Relaxed crystal structures

CuAlGeTe4 (I-4), relaxed in r2SCAN+rVV10:
{"group": "I-4", "cell": {"a": 5.917, "c": 11.634}, "sites": [["Cu", "2a", 0, 0, 0], ["Al", "2c", 0, 0.5, 0.25], ["Ge", "2b", 0, 0, 0.5], ["Te", "8g", 0.2287, 0.2659, 0.8679]]}
